Relaxed structures from a DFT study of these cases:
- a 2-atom Ir cluster on α-cristobalite SiO2(101) with 4.9 single silanols per nm²
- a single Ir adatom on α-cristobalite SiO2(101) with 4.9 single silanols per nm²
- a 3-atom Ir cluster on α-cristobalite SiO2(101) with 4.9 single silanols per nm²
- a 4-atom Ir cluster on α-cristobalite SiO2(101) with 4.9 single silanols per nm²
- a 5-atom Ir cluster on α-cristobalite SiO2(101) with 4.9 single silanols per nm²
- a 6-atom Ir cluster on α-cristobalite SiO2(101) with 4.9 single silanols per nm²

They can include metastable forms and reference structures, such as a clean host or a free molecule. Learned potentials proposed many of the starting structures, and made any amorphous part.

A slab (H16Ir4O64Si32, net moment 2 μB), relaxed in r2SCAN+rVV10 with the first 40 atoms held:
116
Lattice="12.8567 0 0 -2.0524 12.6918 0 0 0 26.8" pbc="T T F"
H 7.08 2.814 2
H 3.353 5.987 2
H -0.375 9.16 2
H 8.755 12.333 2
H 1.73 0.184 2.474
H 10.859 3.357 2.474
H 7.132 6.53 2.474
H 3.405 9.703 2.474
O 5.86 1.102 3.332
O 2.133 4.275 3.332
O 11.262 7.448 3.332
O 7.535 10.621 3.332
Si 6.589 2.542 3.355
Si 2.862 5.715 3.355
Si -0.866 8.888 3.355
Si 8.264 12.061 3.355
Si 2.254 0.294 3.843
O 9.267 0.518 3.774
Si 11.383 3.467 3.843
O 5.539 3.691 3.774
Si 7.656 6.64 3.843
O 1.812 6.864 3.774
Si 3.929 9.813 3.843
O 10.941 10.037 3.774
O 0 2.816 3.898
O 9.129 5.989 3.898
O 5.402 9.162 3.898
O 1.675 12.335 3.898
Si 5.232 0.017 4.345
O 2.383 1.84 4.29
Si 1.505 3.19 4.345
O 11.512 5.013 4.29
Si 10.634 6.363 4.345
O 7.785 8.186 4.29
Si 6.907 9.536 4.345
O 4.058 11.359 4.29
O 7.806 2.578 4.414
O 4.078 5.75 4.414
O 0.351 8.923 4.414
O 9.48 12.096 4.414
Si 1.649 8.062 4.848
Si 10.779 11.239 4.836
Si 9.101 1.717 4.855
O 10.406 2.671 4.862
Si 5.378 4.893 4.852
O 6.679 5.851 4.862
O 2.95 9.022 4.866
O -0.771 12.187 4.866
O 5.235 0.664 5.823
O 1.569 3.842 5.815
O 10.638 6.997 5.834
O 6.952 10.175 5.826
O 8.891 1.128 6.343
O 1.439 7.483 6.341
O 10.601 10.62 6.324
O 5.197 4.327 6.35
O 0.029 2.284 7.229
Si 4.632 0.485 7.304
Si 0.904 3.639 7.268
Si 10.057 6.795 7.327
O 5.515 8.549 7.283
Si 6.315 9.953 7.287
O 9.26 5.393 7.38
O 1.819 11.739 7.356
O -0.065 4.892 7.571
O 5.306 11.164 7.623
O 3.606 1.667 7.659
O 9.088 8.048 7.687
Si 1.992 7.671 7.848
Si -1.707 10.981 7.792
Si 9.435 1.335 7.859
Si 5.716 4.531 7.872
O 10.904 0.684 8.008
O 3.466 7.048 7.999
O -1.56 12.558 8.009
O 7.181 3.89 8.062
O -0.276 10.289 8.085
O 9.569 2.903 8.208
O 5.862 6.101 8.249
O 2.129 9.253 8.193
Si 12.419 1.172 8.309
Si 1.279 10.599 8.342
O 5.838 0.504 8.373
O 2.051 3.614 8.402
Si 8.712 4.261 8.415
O 11.259 6.849 8.403
Si 4.99 7.45 8.35
O 7.492 9.972 8.402
Si 3.392 2.799 8.819
O 4.657 3.807 8.842
Si -0.301 5.953 8.768
Si 8.834 9.173 8.809
Si 5.069 12.299 8.758
O 8.422 0.56 8.862
O 0.978 6.948 8.872
O 10.077 10.29 8.851
O -0.221 1.876 9.748
O 5.129 8.13 9.824
O 8.805 4.794 9.937
O 1.452 11.101 9.927
O -0.637 5.201 10.163
O 4.64 11.578 10.159
O 3.289 2.17 10.293
H -0.263 4.323 10.306
H 9.674 4.995 10.299
O 8.73 8.557 10.292
H 2.362 11.21 10.255
H 5.126 10.788 10.418
H 2.567 1.564 10.535
H 5.579 7.625 10.505
H 12.444 1.349 10.559
Ir 10.44 11.324 10.778
H 9.242 9.035 10.971
Ir -0.151 11.81 11.21
Ir 9.831 12.683 12.504
Ir 1.257 0.441 12.941

A slab (H16Ir4O64Si32, net moment 2 μB), relaxed in r2SCAN+rVV10 with the first 40 atoms held:
116
Lattice="12.8567 0 0 -2.0524 12.6918 0 0 0 26.8" pbc="T T F"
H 7.08 2.814 2
H 3.353 5.987 2
H -0.375 9.16 2
H 8.755 12.333 2
H 1.73 0.184 2.474
H 10.859 3.357 2.474
H 7.132 6.53 2.474
H 3.405 9.703 2.474
O 5.86 1.102 3.332
O 2.133 4.275 3.332
O 11.262 7.448 3.332
O 7.535 10.621 3.332
Si 6.589 2.542 3.355
Si 2.862 5.715 3.355
Si -0.866 8.888 3.355
Si 8.264 12.061 3.355
Si 2.254 0.294 3.843
O 9.267 0.518 3.774
Si 11.383 3.467 3.843
O 5.539 3.691 3.774
Si 7.656 6.64 3.843
O 1.812 6.864 3.774
Si 3.929 9.813 3.843
O 10.941 10.037 3.774
O 0 2.816 3.898
O 9.129 5.989 3.898
O 5.402 9.162 3.898
O 1.675 12.335 3.898
Si 5.232 0.017 4.345
O 2.383 1.84 4.29
Si 1.505 3.19 4.345
O 11.512 5.013 4.29
Si 10.634 6.363 4.345
O 7.785 8.186 4.29
Si 6.907 9.536 4.345
O 4.058 11.359 4.29
O 7.806 2.578 4.414
O 4.078 5.75 4.414
O 0.351 8.923 4.414
O 9.48 12.096 4.414
Si 1.648 8.068 4.83
Si 10.781 11.242 4.839
Si 9.107 1.719 4.856
O 10.41 2.672 4.865
Si 5.378 4.893 4.856
O 6.678 5.85 4.865
O 2.951 9.025 4.867
O -0.769 12.19 4.866
O 1.469 3.852 5.835
O 10.646 7.054 5.782
O 5.229 0.541 5.873
O 7.004 10.135 5.854
O 1.419 7.454 6.288
O 10.588 10.672 6.337
O 8.93 1.145 6.356
O 5.214 4.313 6.359
O 9.448 5.206 7.231
O 0.407 2.004 7.287
Si 10.187 6.64 7.261
O 5.71 8.404 7.298
Si 6.461 9.825 7.343
Si 4.792 0.331 7.409
Si 1.007 3.509 7.355
O 3.587 6.905 7.711
Si 2.087 7.497 7.748
O 9.123 7.773 7.731
O 2.022 11.594 7.672
Si 9.572 1.275 7.842
O 3.739 1.486 7.784
Si 5.841 4.461 7.85
O -0.161 10.126 7.842
Si -1.628 10.8 7.809
O 5.445 10.998 7.771
O 11.062 0.65 7.87
O 7.32 3.835 7.921
O -0.102 4.475 8.012
O 11.492 6.69 8.164
Si 12.565 0.997 8.335
O 9.683 2.813 8.317
O 2.302 3.581 8.323
Si 8.839 4.194 8.348
O 5.946 6.005 8.315
Si 5.027 7.333 8.289
O 2.205 9.041 8.251
O -1.473 12.32 8.321
O 6.085 0.452 8.361
Si 1.321 10.36 8.417
O 7.638 9.762 8.473
O 1.216 6.588 8.705
Si 3.564 2.718 8.81
Si 9.012 8.976 8.78
O 10.23 10.021 8.811
Si 5.267 12.21 8.834
O 8.651 0.43 8.863
O 4.878 3.653 8.872
Si -0.207 5.841 8.951
O 12.513 1.641 9.829
O 8.906 4.893 9.806
O 4.936 8.027 9.762
O 1.222 10.657 10.071
H 0.484 1.754 10.306
O 3.267 2.066 10.278
H 4.233 7.717 10.345
O 9.114 8.323 10.313
O 4.902 11.628 10.299
H 9.618 4.604 10.422
H 1.259 11.561 10.408
H 8.619 7.507 10.474
H 5.2 10.74 10.508
H 11.412 3.477 10.602
Ir 11.301 8.039 10.853
H 3.622 2.521 11.044
Ir -0.722 5.825 11.129
Ir 0.54 8.905 11.212
O 11.161 4.131 11.272
Ir 1.31 6.832 11.835

A slab (H16Ir4O64Si32, net moment 2 μB), relaxed in PBEsol with the first 40 atoms held:
116
Lattice="12.8567 0 0 -2.0524 12.6918 0 0 0 26.8" pbc="T T F"
H 7.08 2.814 2
H 3.353 5.987 2
H -0.375 9.16 2
H 8.755 12.333 2
H 1.73 0.184 2.474
H 10.859 3.357 2.474
H 7.132 6.53 2.474
H 3.405 9.703 2.474
O 5.86 1.102 3.332
O 2.133 4.275 3.332
O 11.262 7.448 3.332
O 7.535 10.621 3.332
Si 6.589 2.542 3.355
Si 2.862 5.715 3.355
Si -0.866 8.888 3.355
Si 8.264 12.061 3.355
Si 2.254 0.294 3.843
O 9.267 0.518 3.774
Si 11.383 3.467 3.843
O 5.539 3.691 3.774
Si 7.656 6.64 3.843
O 1.812 6.864 3.774
Si 3.929 9.813 3.843
O 10.941 10.037 3.774
O 0 2.816 3.898
O 9.129 5.989 3.898
O 5.402 9.162 3.898
O 1.675 12.335 3.898
Si 5.232 0.017 4.345
O 2.383 1.84 4.29
Si 1.505 3.19 4.345
O 11.512 5.013 4.29
Si 10.634 6.363 4.345
O 7.785 8.186 4.29
Si 6.907 9.536 4.345
O 4.058 11.359 4.29
O 7.806 2.578 4.414
O 4.078 5.75 4.414
O 0.351 8.923 4.414
O 9.48 12.096 4.414
Si 9.108 1.714 4.872
O 10.411 2.678 4.882
Si 5.381 4.896 4.871
O 6.692 5.846 4.879
Si 1.657 8.066 4.853
O 2.957 9.029 4.878
Si 10.788 11.239 4.855
O -0.772 12.207 4.879
O 10.612 6.986 5.842
O 6.986 10.175 5.828
O 5.224 0.617 5.851
O 1.455 3.81 5.854
O 1.509 7.448 6.342
O 10.662 10.621 6.347
O 8.954 1.121 6.38
O 5.204 4.383 6.403
O 5.543 8.468 7.233
Si 4.626 0.402 7.343
Si 10.057 6.698 7.329
Si 6.304 9.904 7.262
O 0.159 2.145 7.448
Si 0.924 3.576 7.37
O 9.372 5.226 7.401
O 1.808 11.669 7.444
O 5.261 11.09 7.59
O 3.61 1.609 7.696
O 8.948 7.806 7.766
Si 9.048 1.575 7.945
O -0.147 4.705 7.857
Si 1.63 8.018 7.863
Si 10.75 11.144 7.884
Si 5.364 4.854 7.958
O 0.701 9.329 7.98
O 9.857 12.489 7.999
O 8.186 2.939 8.117
O 4.557 6.231 8.239
O 3.13 8.423 8.301
O 5.857 0.456 8.399
O 10.551 1.933 8.44
O 2.171 3.664 8.393
O 6.898 5.163 8.387
O 11.301 6.832 8.355
Si 4.63 7.828 8.429
O 7.459 9.905 8.406
O -0.63 11.486 8.434
Si 12.061 1.333 8.475
Si 8.374 4.505 8.464
Si 0.875 10.858 8.51
Si 3.439 2.751 8.848
Si -0.267 5.992 8.841
O 1.116 6.819 8.832
Si 8.776 9.051 8.783
O 10.07 9.995 8.802
Si 5.039 12.174 8.786
O 8.434 0.404 8.897
O 4.77 3.683 8.905
O 9.067 4.766 9.929
O 5.281 8.244 9.879
O -0.112 1.479 9.956
O 1.579 10.962 9.969
H 5.063 9.158 10.167
O 4.699 11.358 10.165
O 3.213 2.137 10.329
O 8.494 8.47 10.333
H 3.728 11.311 10.326
O -0.507 5.501 10.431
H 2.327 1.767 10.488
H 12.527 0.793 10.613
H 11.605 4.895 10.619
H 7.573 8.223 10.575
H 8.537 4.552 10.713
H 1.18 10.384 10.728
Ir -0.615 7.405 11.446
Ir 10.243 8.568 11.496
Ir 0.43 9.189 12.432
Ir -1.572 10.315 12.501

A slab (H16Ir4O64Si32, net moment 2 μB), relaxed in rev-vdW-DF2 with the first 40 atoms held:
116
Lattice="12.8567 0 0 -2.0524 12.6918 0 0 0 26.8" pbc="T T F"
H 7.08 2.814 2
H 3.353 5.987 2
H -0.375 9.16 2
H 8.755 12.333 2
H 1.73 0.184 2.474
H 10.859 3.357 2.474
H 7.132 6.53 2.474
H 3.405 9.703 2.474
O 5.86 1.102 3.332
O 2.133 4.275 3.332
O 11.262 7.448 3.332
O 7.535 10.621 3.332
Si 6.589 2.542 3.355
Si 2.862 5.715 3.355
Si -0.866 8.888 3.355
Si 8.264 12.061 3.355
Si 2.254 0.294 3.843
O 9.267 0.518 3.774
Si 11.383 3.467 3.843
O 5.539 3.691 3.774
Si 7.656 6.64 3.843
O 1.812 6.864 3.774
Si 3.929 9.813 3.843
O 10.941 10.037 3.774
O 0 2.816 3.898
O 9.129 5.989 3.898
O 5.402 9.162 3.898
O 1.675 12.335 3.898
Si 5.232 0.017 4.345
O 2.383 1.84 4.29
Si 1.505 3.19 4.345
O 11.512 5.013 4.29
Si 10.634 6.363 4.345
O 7.785 8.186 4.29
Si 6.907 9.536 4.345
O 4.058 11.359 4.29
O 7.806 2.578 4.414
O 4.078 5.75 4.414
O 0.351 8.923 4.414
O 9.48 12.096 4.414
Si 9.107 1.711 4.875
O 10.413 2.678 4.892
Si 5.38 4.891 4.874
O 6.692 5.848 4.89
Si 1.656 8.064 4.859
O 2.96 9.028 4.888
Si 10.786 11.236 4.86
O -0.77 12.205 4.889
O 5.226 0.632 5.848
O 10.618 6.999 5.842
O 6.967 10.179 5.834
O 1.461 3.822 5.855
O 1.494 7.443 6.349
O 10.643 10.605 6.349
O 8.941 1.097 6.375
O 5.2 4.337 6.394
O 5.508 8.478 7.241
Si 4.599 0.411 7.33
Si 10.028 6.713 7.319
Si 6.27 9.918 7.268
O 0.135 2.135 7.409
Si 0.898 3.573 7.36
O 9.326 5.243 7.368
O 1.779 11.67 7.408
O 5.223 11.104 7.606
O 3.566 1.612 7.676
O 8.912 7.826 7.738
O -0.192 4.697 7.835
Si 9.017 1.589 7.932
Si 5.324 4.84 7.945
Si 1.592 8.018 7.873
Si 10.714 11.149 7.883
O 0.657 9.333 7.987
O 9.803 12.49 7.98
O 8.137 2.951 8.063
O 4.483 6.213 8.156
O 3.092 8.431 8.323
O 5.815 0.467 8.409
Si 12.025 1.341 8.447
O 10.521 1.967 8.421
O 2.123 3.653 8.417
Si 8.331 4.515 8.435
O 6.853 5.185 8.388
O 11.252 6.826 8.377
Si 4.585 7.803 8.414
O 7.421 9.913 8.425
O -0.665 11.512 8.425
Si 0.84 10.875 8.487
Si -0.309 5.973 8.838
O 1.067 6.816 8.835
Si 8.744 9.057 8.78
O 10.045 9.997 8.811
Si 5.009 12.197 8.804
O 8.407 0.428 8.902
Si 3.402 2.737 8.852
O 4.733 3.678 8.907
O -0.137 1.49 9.928
O 9.039 4.752 9.903
O 5.255 8.128 9.882
O 1.553 11.003 9.943
O 4.694 11.409 10.204
O 3.202 2.092 10.328
O 8.52 8.455 10.335
H 5.016 8.998 10.26
O -0.53 5.496 10.434
H 3.732 11.362 10.394
H 2.329 1.701 10.502
H 12.463 0.847 10.612
H 11.58 4.897 10.633
H 7.621 8.155 10.589
H 8.514 4.529 10.688
H 1.179 10.44 10.706
Ir -0.586 7.422 11.526
Ir 10.274 8.615 11.556
Ir 0.481 9.21 12.518
Ir -1.522 10.374 12.559

A slab (H16Ir4O64Si32, net moment 2 μB), relaxed in PBEsol with the first 40 atoms held:
116
Lattice="12.8567 0 0 -2.0524 12.6918 0 0 0 26.8" pbc="T T F"
H 7.08 2.814 2
H 3.353 5.987 2
H -0.375 9.16 2
H 8.755 12.333 2
H 1.73 0.184 2.474
H 10.859 3.357 2.474
H 7.132 6.53 2.474
H 3.405 9.703 2.474
O 5.86 1.102 3.332
O 2.133 4.275 3.332
O 11.262 7.448 3.332
O 7.535 10.621 3.332
Si 6.589 2.542 3.355
Si 2.862 5.715 3.355
Si -0.866 8.888 3.355
Si 8.264 12.061 3.355
Si 2.254 0.294 3.843
O 9.267 0.518 3.774
Si 11.383 3.467 3.843
O 5.539 3.691 3.774
Si 7.656 6.64 3.843
O 1.812 6.864 3.774
Si 3.929 9.813 3.843
O 10.941 10.037 3.774
O 0 2.816 3.898
O 9.129 5.989 3.898
O 5.402 9.162 3.898
O 1.675 12.335 3.898
Si 5.232 0.017 4.345
O 2.383 1.84 4.29
Si 1.505 3.19 4.345
O 11.512 5.013 4.29
Si 10.634 6.363 4.345
O 7.785 8.186 4.29
Si 6.907 9.536 4.345
O 4.058 11.359 4.29
O 7.806 2.578 4.414
O 4.078 5.75 4.414
O 0.351 8.923 4.414
O 9.48 12.096 4.414
Si 9.107 1.712 4.865
O 10.406 2.681 4.881
Si 5.381 4.891 4.878
O 6.691 5.846 4.878
Si 1.649 8.061 4.868
O 2.958 9.017 4.881
Si 10.789 11.242 4.852
O -0.769 12.204 4.879
O 5.247 0.664 5.832
O 1.538 3.852 5.82
O 6.973 10.17 5.834
O 10.571 6.994 5.852
O 8.934 1.083 6.353
O 5.219 4.351 6.404
O 1.399 7.494 6.368
O 10.649 10.655 6.358
O -0.028 2.264 7.223
O 5.482 8.49 7.198
Si 4.601 0.43 7.296
Si 0.834 3.64 7.255
Si 6.245 9.914 7.256
O 1.765 11.697 7.288
Si 9.988 6.826 7.352
O 9.189 5.414 7.456
O 5.218 11.136 7.531
O 3.581 1.644 7.638
O -0.161 4.882 7.562
O 8.991 8.044 7.773
Si 9.394 1.288 7.902
Si 1.937 7.687 7.897
Si -1.71 10.981 7.871
Si 5.645 4.58 7.969
O 3.406 7.045 8.038
O 10.884 0.726 8.202
O 9.488 2.879 8.21
O -0.288 10.316 8.241
O -1.567 12.562 8.162
O 7.115 3.931 8.251
O 2.073 9.253 8.277
O 5.779 0.458 8.415
Si 12.426 1.191 8.383
O 1.981 3.632 8.399
O 5.776 6.14 8.357
O 11.204 6.897 8.418
Si 4.918 7.521 8.404
O 7.377 9.983 8.435
Si 8.674 4.245 8.453
Si 1.285 10.656 8.452
Si 5.006 12.201 8.748
Si 3.308 2.773 8.779
Si -0.38 5.954 8.762
Si 8.78 9.286 8.79
O 10.026 10.308 8.837
O 8.359 0.489 8.866
O 4.576 3.775 8.891
O 0.925 6.902 8.911
O 5.02 8.355 9.785
O -0.15 1.84 9.855
O 1.575 11.303 9.919
O 9.096 4.68 10.019
H 0.795 1.832 10.131
O 11.998 5.167 10.127
H 4.859 10.424 10.129
O 4.622 11.382 10.109
O 2.872 2.071 10.192
H 10.066 4.801 10.215
H 2.521 11.28 10.193
H -0.387 4.346 10.362
O 8.712 8.846 10.406
H 3.369 1.291 10.494
H 5.787 8.059 10.456
H 9.528 9.05 10.898
Ir 7.742 5.426 11.413
Ir 7.412 7.699 11.631
Ir 6.254 5.053 13.093
Ir 5.919 7.309 13.319

A slab (H16Ir4O64Si32, net moment 2 μB), relaxed in rev-vdW-DF2 with the first 40 atoms held:
116
Lattice="12.8567 0 0 -2.0524 12.6918 0 0 0 26.8" pbc="T T F"
H 7.08 2.814 2
H 3.353 5.987 2
H -0.375 9.16 2
H 8.755 12.333 2
H 1.73 0.184 2.474
H 10.859 3.357 2.474
H 7.132 6.53 2.474
H 3.405 9.703 2.474
O 5.86 1.102 3.332
O 2.133 4.275 3.332
O 11.262 7.448 3.332
O 7.535 10.621 3.332
Si 6.589 2.542 3.355
Si 2.862 5.715 3.355
Si -0.866 8.888 3.355
Si 8.264 12.061 3.355
Si 2.254 0.294 3.843
O 9.267 0.518 3.774
Si 11.383 3.467 3.843
O 5.539 3.691 3.774
Si 7.656 6.64 3.843
O 1.812 6.864 3.774
Si 3.929 9.813 3.843
O 10.941 10.037 3.774
O 0 2.816 3.898
O 9.129 5.989 3.898
O 5.402 9.162 3.898
O 1.675 12.335 3.898
Si 5.232 0.017 4.345
O 2.383 1.84 4.29
Si 1.505 3.19 4.345
O 11.512 5.013 4.29
Si 10.634 6.363 4.345
O 7.785 8.186 4.29
Si 6.907 9.536 4.345
O 4.058 11.359 4.29
O 7.806 2.578 4.414
O 4.078 5.75 4.414
O 0.351 8.923 4.414
O 9.48 12.096 4.414
Si 9.105 1.71 4.869
O 10.409 2.679 4.892
Si 5.379 4.888 4.879
O 6.692 5.845 4.89
Si 1.646 8.059 4.869
O 2.96 9.015 4.891
Si 10.786 11.239 4.857
O -0.767 12.201 4.889
O 5.25 0.669 5.836
O 1.534 3.849 5.829
O 6.983 10.181 5.837
O 10.595 6.996 5.855
O 8.912 1.07 6.353
O 5.2 4.309 6.388
O 1.376 7.47 6.358
O 10.619 10.628 6.353
O 0.043 2.2 7.245
O 5.536 8.458 7.181
Si 4.624 0.416 7.311
Si 0.86 3.607 7.28
Si 6.28 9.895 7.27
O 1.82 11.662 7.297
O 9.256 5.352 7.435
Si 10.023 6.788 7.356
O -0.16 4.824 7.624
O 5.237 11.097 7.591
O 3.584 1.609 7.679
O 8.993 7.977 7.786
Si 9.44 1.241 7.886
Si 5.692 4.525 7.936
O 3.451 6.961 7.918
Si 1.985 7.639 7.864
Si -1.673 10.902 7.855
O 10.927 0.625 8.102
O 7.166 3.846 8.144
O -0.239 10.204 8.124
O 9.583 2.829 8.22
O 2.165 9.205 8.249
O -1.506 12.479 8.178
O 5.851 6.093 8.307
Si 4.949 7.45 8.342
O 5.816 0.453 8.422
Si 12.46 1.099 8.369
O 2.019 3.615 8.42
Si 8.716 4.176 8.411
O 11.235 6.866 8.434
Si 1.317 10.581 8.416
O 7.418 9.943 8.456
Si 3.349 2.762 8.813
Si -0.337 5.939 8.801
Si 8.816 9.224 8.81
O 10.088 10.219 8.849
Si 5.04 12.197 8.782
O 8.408 0.47 8.88
O 4.641 3.741 8.895
O 0.986 6.874 8.905
O 4.956 8.259 9.747
O -0.215 1.717 9.871
O 1.495 11.194 9.919
O 8.995 4.618 10.008
H 0.692 1.689 10.233
O -0.772 5.231 10.218
H 4.908 10.48 10.238
O 4.671 11.43 10.179
O 2.943 2.112 10.26
H 9.932 4.664 10.312
H 2.405 11.186 10.276
H 5.673 7.981 10.434
O 8.762 8.76 10.423
H -0.2 4.534 10.581
H 3.565 1.508 10.696
H 9.599 8.904 10.903
Ir 7.547 5.34 11.393
Ir 7.391 7.643 11.645
Ir 5.881 5.059 12.944
Ir 5.734 7.349 13.221

A slab (H16Ir5O64Si32, net moment 1 μB), relaxed in r2SCAN+rVV10 with the first 40 atoms held:
117
Lattice="12.8567 0 0 -2.0524 12.6918 0 0 0 26.8" pbc="T T F"
H 7.08 2.814 2
H 3.353 5.987 2
H -0.375 9.16 2
H 8.755 12.333 2
H 1.73 0.184 2.474
H 10.859 3.357 2.474
H 7.132 6.53 2.474
H 3.405 9.703 2.474
O 5.86 1.102 3.332
O 2.133 4.275 3.332
O 11.262 7.448 3.332
O 7.535 10.621 3.332
Si 6.589 2.542 3.355
Si 2.862 5.715 3.355
Si -0.866 8.888 3.355
Si 8.264 12.061 3.355
Si 2.254 0.294 3.843
O 9.267 0.518 3.774
Si 11.383 3.467 3.843
O 5.539 3.691 3.774
Si 7.656 6.64 3.843
O 1.812 6.864 3.774
Si 3.929 9.813 3.843
O 10.941 10.037 3.774
O 0 2.816 3.898
O 9.129 5.989 3.898
O 5.402 9.162 3.898
O 1.675 12.335 3.898
Si 5.232 0.017 4.345
O 2.383 1.84 4.29
Si 1.505 3.19 4.345
O 11.512 5.013 4.29
Si 10.634 6.363 4.345
O 7.785 8.186 4.29
Si 6.907 9.536 4.345
O 4.058 11.359 4.29
O 7.806 2.578 4.414
O 4.078 5.75 4.414
O 0.351 8.923 4.414
O 9.48 12.096 4.414
Si 5.378 4.893 4.85
Si 10.784 11.243 4.834
Si 9.103 1.715 4.852
O 10.402 2.677 4.864
O 6.684 5.845 4.864
Si 1.645 8.062 4.85
O 2.952 9.014 4.863
O -0.775 12.199 4.863
O 5.251 0.658 5.826
O 1.538 3.838 5.822
O 10.61 6.976 5.846
O 6.983 10.164 5.833
O 8.918 1.108 6.338
O 5.204 4.314 6.348
O 1.394 7.476 6.331
O 10.617 10.643 6.318
O 0.032 2.22 7.224
O 5.503 8.535 7.223
Si 4.658 0.418 7.307
Si 0.871 3.6 7.267
Si 10.055 6.789 7.346
Si 6.309 9.925 7.279
O 1.858 11.678 7.323
O 9.268 5.38 7.454
O -0.109 4.829 7.624
O 5.318 11.153 7.6
O 3.626 1.614 7.659
O 9.057 8.001 7.742
Si 1.997 7.654 7.825
Si -1.662 10.923 7.799
Si 9.449 1.288 7.858
Si 5.726 4.579 7.858
O 3.457 6.981 7.88
O 10.925 0.666 8.048
O -0.233 10.229 8.029
O 7.171 3.887 8.067
O -1.515 12.495 8.111
O 9.577 2.868 8.196
O 5.862 6.145 8.185
O 2.153 9.215 8.195
Si 12.456 1.104 8.317
Si 4.938 7.473 8.32
O 5.857 0.471 8.386
O 2.029 3.547 8.394
Si 8.707 4.201 8.397
O 11.269 6.849 8.405
O 7.463 9.925 8.436
Si 1.308 10.578 8.383
Si 3.375 2.744 8.783
O 4.629 3.812 8.808
Si -0.298 5.95 8.779
Si 8.87 9.231 8.762
O 10.108 10.254 8.793
Si 5.086 12.251 8.772
O 8.43 0.537 8.858
O 1.008 6.893 8.858
O 4.925 8.263 9.722
O -0.228 1.695 9.818
O 1.381 11.133 9.896
O 8.873 4.623 9.993
O -0.693 5.268 10.2
H 4.965 10.566 10.243
O 4.745 11.505 10.168
H 0.618 1.555 10.257
O 3.215 2.13 10.266
H 2.242 11.324 10.284
H 9.773 4.651 10.353
O 8.91 8.733 10.357
H -0.092 4.627 10.589
H 5.194 7.843 10.574
H 9.728 8.95 10.823
H 3.85 2.526 10.916
Ir 5.007 4.61 10.869
Ir 7.324 5.276 11.402
Ir 7.581 7.567 11.48
Ir 5.58 5.41 13.007
Ir 5.809 7.702 12.972

A slab (H16Ir5O64Si32, net moment 5 μB), relaxed in r2SCAN+rVV10 with the first 40 atoms held:
117
Lattice="12.8567 0 0 -2.0524 12.6918 0 0 0 26.8" pbc="T T F"
H 7.08 2.814 2
H 3.353 5.987 2
H -0.375 9.16 2
H 8.755 12.333 2
H 1.73 0.184 2.474
H 10.859 3.357 2.474
H 7.132 6.53 2.474
H 3.405 9.703 2.474
O 5.86 1.102 3.332
O 2.133 4.275 3.332
O 11.262 7.448 3.332
O 7.535 10.621 3.332
Si 6.589 2.542 3.355
Si 2.862 5.715 3.355
Si -0.866 8.888 3.355
Si 8.264 12.061 3.355
Si 2.254 0.294 3.843
O 9.267 0.518 3.774
Si 11.383 3.467 3.843
O 5.539 3.691 3.774
Si 7.656 6.64 3.843
O 1.812 6.864 3.774
Si 3.929 9.813 3.843
O 10.941 10.037 3.774
O 0 2.816 3.898
O 9.129 5.989 3.898
O 5.402 9.162 3.898
O 1.675 12.335 3.898
Si 5.232 0.017 4.345
O 2.383 1.84 4.29
Si 1.505 3.19 4.345
O 11.512 5.013 4.29
Si 10.634 6.363 4.345
O 7.785 8.186 4.29
Si 6.907 9.536 4.345
O 4.058 11.359 4.29
O 7.806 2.578 4.414
O 4.078 5.75 4.414
O 0.351 8.923 4.414
O 9.48 12.096 4.414
Si 1.651 8.065 4.848
Si 10.783 11.238 4.849
Si 9.102 1.717 4.86
O 10.409 2.67 4.869
Si 5.374 4.89 4.856
O 6.681 5.844 4.866
O 2.954 9.021 4.866
O -0.775 12.199 4.866
O 5.263 0.699 5.803
O 1.533 3.865 5.809
O 10.64 6.985 5.841
O 6.906 10.194 5.813
O 1.456 7.477 6.337
O 10.623 10.641 6.341
O 8.918 1.146 6.373
O 5.168 4.308 6.351
Si 4.695 0.411 7.278
O 0.246 2.144 7.269
Si 0.948 3.605 7.283
O 9.309 5.278 7.317
Si 10.068 6.707 7.325
O 5.65 8.446 7.321
Si 6.345 9.901 7.292
O 1.939 11.65 7.266
O 3.633 1.556 7.688
O -0.098 4.758 7.69
O 5.292 11.054 7.704
Si 2.05 7.656 7.833
O 9.03 7.872 7.754
Si -1.646 10.817 7.843
Si 9.503 1.305 7.876
Si 5.737 4.464 7.862
O 3.515 6.994 7.948
O 11.003 0.73 7.979
O 7.209 3.815 7.971
O -0.16 10.222 8.006
O 2.217 9.212 8.222
O -1.539 12.383 8.225
O 5.932 0.489 8.317
Si 12.537 1.057 8.323
O 2.159 3.656 8.35
O 5.886 6.013 8.286
O 7.599 9.995 8.301
O 9.564 2.84 8.35
Si 8.716 4.217 8.389
O 11.268 6.754 8.404
Si 5.024 7.379 8.376
Si 1.374 10.582 8.354
Si 3.42 2.74 8.771
Si -0.26 5.929 8.809
O 1.037 6.894 8.834
Si 8.868 9.13 8.759
O 10.222 9.992 8.814
Si 5.084 12.223 8.8
O 8.533 0.418 8.876
O 4.74 3.664 8.861
O -0.066 1.739 9.819
O 1.516 11.218 9.841
O 8.815 4.895 9.86
O 5.007 7.991 9.872
H 0.868 1.897 10.059
O 2.937 2.112 10.197
H 2.394 11.17 10.243
O 4.593 11.654 10.234
O -0.519 5.315 10.283
H 5.831 8.196 10.326
O 8.439 8.544 10.252
H 3.362 1.319 10.536
H 9.249 4.391 10.555
H 8.953 7.817 10.626
H 5.288 11.345 10.85
H 0.223 5.215 10.881
Ir 7.452 12.554 10.897
Ir 11.733 0.748 11.446
Ir 8.216 10.305 11.619
Ir 10.37 11.261 12.242
Ir 8.322 12.249 13.139
